Relaxed structures: P63/mcm Hf5Ge3(0001) on P63mc AlN(10-10)

2 cells of Hf5Ge3(0001) on 7 of AlN(10-10), with [11-20] along [2-423]; the film is strained by +3.5% and −4.2% in the plane and +0.3% along its normal. The learned potential PET-MAD placed the film on the substrate, for up to three pairs of terminations. DFT then relaxed up to 6 Å on each side of the interface, with the rest of the substrate held and the rest of the film rigid, and the same atoms of each slab alone.

The interface (98 Al, 30 Ge, 50 Hf and 98 N atoms), relaxed in r2SCAN+rVV10:
276
Lattice="-6.2031 4.9718 0 -9.3047 -9.9436 0 0 0 46.08" pbc="T T F"
N -12.408 -6.856 6.968
N -9.306 -6.856 6.968
N -12.408 -1.884 6.968
N -9.306 -1.884 6.968
N -6.205 -1.884 6.968
N -3.103 -1.884 6.968
N -6.205 3.088 6.968
Al -12.409 -5.106 7.165
Al -9.308 -5.106 7.165
Al -6.206 -5.106 7.165
Al -9.308 -0.134 7.165
Al -6.206 -0.134 7.165
Al -3.104 -0.134 7.165
Al -6.206 4.838 7.165
Al -10.856 -7.439 7.735
Al -7.755 -7.439 7.735
Al -10.856 -2.468 7.735
Al -7.755 -2.468 7.735
Al -4.653 -2.468 7.735
Al -7.755 2.504 7.735
Al -4.653 2.504 7.735
N -13.96 -4.367 7.798
N -10.858 -4.367 7.798
N -7.757 -4.367 7.798
N -4.655 -4.367 7.798
N -7.757 0.605 7.798
N -4.655 0.605 7.798
N -1.553 0.605 7.798
N -10.857 -6.879 9.608
N -7.755 -6.879 9.608
Al -13.958 -4.994 9.644
Al -10.857 -4.994 9.644
Al -7.755 -4.994 9.644
N -10.857 -1.907 9.608
N -7.755 -1.907 9.608
N -4.654 -1.907 9.608
Al -10.857 -0.023 9.644
Al -7.755 -0.023 9.644
Al -4.654 -0.023 9.644
Al -1.552 -0.023 9.644
N -7.755 3.065 9.608
N -4.654 3.065 9.608
N -9.306 -9.357 10.494
Al -12.407 -7.454 10.49
Al -9.306 -7.454 10.49
N -12.408 -4.386 10.494
N -9.306 -4.386 10.494
N -6.205 -4.386 10.494
Al -12.407 -2.482 10.49
Al -9.306 -2.482 10.49
Al -6.204 -2.482 10.49
Al -3.103 -2.482 10.49
N -9.306 0.586 10.494
N -6.205 0.586 10.494
N -3.103 0.586 10.494
Al -6.204 2.489 10.49
N -12.406 -6.878 12.289
N -9.305 -6.878 12.289
Al -12.406 -4.98 12.289
Al -9.305 -4.98 12.289
Al -6.203 -4.98 12.289
N -12.406 -1.906 12.289
N -9.305 -1.906 12.289
N -6.203 -1.906 12.289
N -3.102 -1.906 12.289
Al -9.305 -0.008 12.289
Al -6.203 -0.008 12.289
Al -3.102 -0.008 12.289
N -6.203 3.066 12.289
Al -6.203 4.963 12.289
Al -10.856 -7.466 13.184
Al -7.754 -7.466 13.184
N -13.957 -4.392 13.184
N -10.856 -4.392 13.184
N -7.754 -4.392 13.184
N -4.652 -4.392 13.184
Al -10.856 -2.494 13.184
Al -7.754 -2.494 13.184
Al -4.652 -2.494 13.184
N -7.754 0.58 13.184
N -4.652 0.58 13.184
N -1.551 0.58 13.184
Al -7.754 2.477 13.184
Al -4.652 2.477 13.184
N -10.856 -6.878 14.975
N -7.754 -6.878 14.975
Al -13.957 -4.98 14.975
Al -10.855 -4.98 14.975
Al -7.754 -4.98 14.975
N -10.856 -1.906 14.975
N -7.754 -1.906 14.975
N -4.652 -1.906 14.975
Al -10.856 -0.008 14.975
Al -7.754 -0.008 14.975
Al -4.652 -0.008 14.975
Al -1.551 -0.008 14.975
N -7.754 3.066 14.975
N -4.652 3.066 14.975
N -9.305 -9.364 15.87
Al -9.305 -7.466 15.87
N -12.406 -4.392 15.87
N -9.305 -4.392 15.87
N -6.203 -4.392 15.87
Al -12.406 -2.494 15.87
Al -9.305 -2.494 15.87
Al -6.203 -2.494 15.87
Al -3.102 -2.494 15.87
N -9.305 0.58 15.87
N -6.203 0.58 15.87
N -3.102 0.58 15.87
Al -6.203 2.477 15.87
Al -3.102 2.477 15.87
N -12.406 -6.878 17.661
N -9.305 -6.878 17.661
Al -12.406 -4.98 17.661
Al -9.305 -4.98 17.661
Al -6.203 -4.98 17.661
N -12.406 -1.906 17.661
N -9.305 -1.906 17.661
N -6.203 -1.906 17.661
N -3.102 -1.906 17.661
Al -9.305 -0.008 17.661
Al -6.203 -0.008 17.661
Al -3.102 -0.008 17.661
N -6.203 3.066 17.661
Al -6.203 4.963 17.661
Al -10.856 -7.466 18.556
Al -7.754 -7.466 18.556
N -13.957 -4.392 18.556
N -10.856 -4.392 18.556
N -7.754 -4.392 18.556
N -4.652 -4.392 18.556
Al -10.856 -2.494 18.556
Al -7.754 -2.494 18.556
Al -4.652 -2.494 18.556
N -7.754 0.58 18.556
N -4.652 0.58 18.556
N -1.551 0.58 18.556
Al -7.754 2.477 18.556
Al -4.652 2.477 18.556
N -10.85 -6.871 20.341
Al -10.885 -4.974 20.323
Al -7.72 -4.983 20.326
N -7.756 -1.896 20.347
N -4.668 -1.892 20.343
Al -1.558 -0.023 20.323
N -7.739 -6.882 20.357
Al -13.93 -4.986 20.351
N -10.882 -1.902 20.352
Al -10.861 -0.009 20.364
Al -7.765 0.002 20.367
Al -4.651 0.012 20.37
N -7.744 3.059 20.355
N -4.635 3.058 20.378
N -9.304 -4.368 21.104
N -9.312 -9.374 21.189
Al -9.3 -7.489 21.203
Al -9.324 -2.468 21.224
Al -6.213 -2.499 21.245
Al -3.119 -2.499 21.202
N -3.061 0.575 21.249
Al -12.368 -7.473 21.274
N -12.405 -4.399 21.284
N -6.194 -4.398 21.279
Al -12.408 -2.494 21.309
N -9.32 0.592 21.281
N -6.219 0.601 21.258
Al -6.191 2.484 21.272
Al -9.315 -5.06 22.775
Al -9.279 -9.847 22.96
N -9.283 -6.939 22.999
N -6.235 -1.864 23.03
N -3.112 -1.914 22.976
N -9.364 -1.816 22.988
N -12.31 -6.902 23.082
Al -12.391 -4.995 23.125
Al -6.233 -4.945 23.13
N -12.423 -1.894 23.145
Al -9.393 0.039 23.123
Al -6.177 0.009 23.061
Al -3.046 -0.026 23.057
N -6.204 3.078 23.129
N -7.865 -4.298 23.739
N -10.734 -4.402 23.81
N -4.597 0.501 23.82
Al -7.864 2.345 23.837
Al -7.815 -2.389 23.863
Al -4.668 -2.329 23.915
N -13.987 -4.447 23.951
Al -10.827 -2.477 24.02
N -7.762 0.508 24.001
Al -4.494 2.312 23.96
Al -7.784 -7.528 24.051
Al -10.774 -7.426 24.109
N -4.725 -4.219 24.06
N -1.508 0.507 24.112
Hf -9.221 -4.417 25.31
Hf -6.277 3.89 25.305
Hf -4.867 -4.076 26.228
Hf -7.7 0.46 26.153
Hf -2.248 0.669 26.319
Ge -6.699 -6.132 26.449
Ge -2.77 -2.133 26.387
Ge -7.407 -2.222 26.532
Ge -5.065 1.452 26.683
Hf -12.814 -6.287 26.755
Hf -9.558 -6.897 27.025
Hf -10.185 -1.877 26.973
Ge -8.823 -9.379 27.13
Ge -10.825 -4.596 27.311
Hf -5.044 -1.128 27.65
Hf -8.132 -4.366 28.071
Hf -12.9 -3.244 28.106
Hf -6.696 3.203 28.053
Hf -9.364 1.569 29.146
Ge -6.69 0.762 29.28
Ge -5.926 -3.181 29.363
Ge -2.656 -0.616 29.407
Hf -4.022 1.694 29.409
Ge -13.781 -5.628 29.491
Hf -8.162 -1.438 29.475
Ge -8.331 -6.623 29.62
Hf -5.467 -5.766 29.596
Ge -10.339 -3.121 29.565
Hf -9.834 -8.847 29.65
Hf -11 -5.867 29.71
Hf -5.088 -0.992 30.751
Hf -6.7 3.14 30.831
Hf -8.159 -4.249 30.885
Hf -12.826 -3.47 30.903
Hf -9.283 -6.941 32.27
Hf -12.839 -6.336 32.27
Ge -6.548 -6.075 32.268
Ge -10.68 -4.672 32.269
Ge -15.069 -4.563 32.273
Hf -5.085 -3.85 32.27
Ge -2.926 -2.186 32.269
Ge -7.316 -2.078 32.273
Hf -10.107 -1.917 32.27
Hf -7.732 0.517 32.27
Hf -2.353 0.569 32.27
Ge -4.997 1.383 32.268
Hf -8.217 -4.279 33.65
Hf -12.818 -3.481 33.65
Hf -5.064 -0.995 33.65
Hf -6.667 3.178 33.65
Hf -9.738 -8.89 35.03
Ge -8.265 -6.669 35.04
Hf -10.931 -5.862 35.048
Hf -3.177 -3.376 35.048
Ge -10.378 -3.094 35.027
Hf -8.187 -1.432 35.03
Ge -2.624 -0.609 35.027
Ge -6.714 0.788 35.04
Hf -5.591 -5.787 35.057
Ge -13.724 -5.646 35.06
Ge -5.97 -3.16 35.06
Hf -4.04 1.67 35.057
Hf -8.223 -4.279 36.406
Hf -6.672 3.178 36.406
Hf -12.829 -3.452 36.612
Hf -5.075 -0.966 36.612
Hf -9.353 -6.949 37.644
Hf -12.789 -6.365 37.626
Hf -5.035 -3.879 37.626
Hf -10.099 -1.843 37.553
Hf -7.803 0.509 37.644
Hf -2.345 0.643 37.553
Ge -10.666 -4.597 37.848
Ge -2.912 -2.111 37.848
Ge -6.591 -6.053 37.931
Ge -15.058 -4.599 37.86
Ge -7.305 -2.113 37.86
Ge -5.04 1.405 37.931
Hf -8.276 -4.3 39.168
Hf -6.725 3.157 39.168

The strained slab of P63/mcm Hf5Ge3(0001) alone (30 Ge and 50 Hf atoms), relaxed in r2SCAN+rVV10:
80
Lattice="-6.2031 4.9718 0 -9.3047 -9.9436 0 0 0 26.88" pbc="T T F"
Hf -8.262 -4.256 6.588
Hf -6.712 3.202 6.587
Ge -6.574 -6.029 7.699
Ge -5.024 1.429 7.698
Ge -15.041 -4.551 7.765
Ge -10.675 -4.598 7.796
Ge -7.287 -2.065 7.765
Ge -2.921 -2.111 7.797
Hf -9.312 -6.909 8.053
Hf -12.79 -6.338 8.12
Hf -5.036 -3.852 8.12
Hf -7.762 0.549 8.053
Hf -10.078 -1.781 8.153
Hf -2.324 0.705 8.152
Hf -12.819 -3.41 9.066
Hf -5.065 -0.924 9.066
Hf -8.228 -4.246 9.285
Hf -6.677 3.212 9.285
Ge -13.71 -5.605 10.645
Ge -5.957 -3.119 10.645
Hf -9.719 -8.849 10.691
Ge -8.261 -6.633 10.67
Hf -10.918 -5.812 10.689
Hf -5.586 -5.748 10.651
Hf -3.164 -3.327 10.689
Ge -10.37 -3.05 10.686
Hf -8.168 -1.391 10.691
Ge -2.616 -0.564 10.685
Ge -6.71 0.825 10.67
Hf -4.035 1.71 10.652
Hf -8.198 -4.237 12.036
Hf -12.802 -3.435 12.03
Hf -5.048 -0.949 12.03
Hf -6.647 3.221 12.036
Hf -9.262 -6.897 13.436
Hf -12.818 -6.293 13.436
Ge -6.527 -6.031 13.433
Ge -10.659 -4.629 13.434
Ge -15.049 -4.52 13.439
Hf -5.064 -3.807 13.436
Ge -2.905 -2.143 13.434
Ge -7.295 -2.034 13.439
Hf -10.086 -1.873 13.436
Hf -7.711 0.56 13.436
Hf -2.332 0.613 13.436
Ge -4.977 1.426 13.433
Hf -8.197 -4.236 14.816
Hf -12.797 -3.437 14.816
Hf -5.043 -0.951 14.816
Hf -6.646 3.222 14.816
Hf -9.717 -8.846 16.196
Ge -8.244 -6.626 16.206
Hf -10.91 -5.818 16.214
Hf -5.57 -5.744 16.223
Ge -13.703 -5.603 16.225
Hf -3.156 -3.332 16.214
Ge -10.358 -3.051 16.193
Ge -5.949 -3.117 16.225
Hf -8.166 -1.388 16.196
Ge -2.604 -0.565 16.193
Ge -6.693 0.832 16.206
Hf -4.02 1.714 16.223
Hf -8.202 -4.236 17.571
Hf -6.651 3.222 17.571
Hf -12.808 -3.408 17.777
Hf -5.054 -0.922 17.777
Hf -10.079 -1.799 18.718
Hf -2.325 0.687 18.718
Hf -9.333 -6.905 18.81
Hf -12.768 -6.321 18.791
Hf -5.014 -3.835 18.791
Hf -7.782 0.552 18.81
Ge -15.038 -4.555 19.025
Ge -10.646 -4.553 19.014
Ge -7.284 -2.069 19.025
Ge -2.892 -2.067 19.014
Ge -6.57 -6.009 19.096
Ge -5.019 1.448 19.096
Hf -8.255 -4.257 20.333
Hf -6.704 3.201 20.333
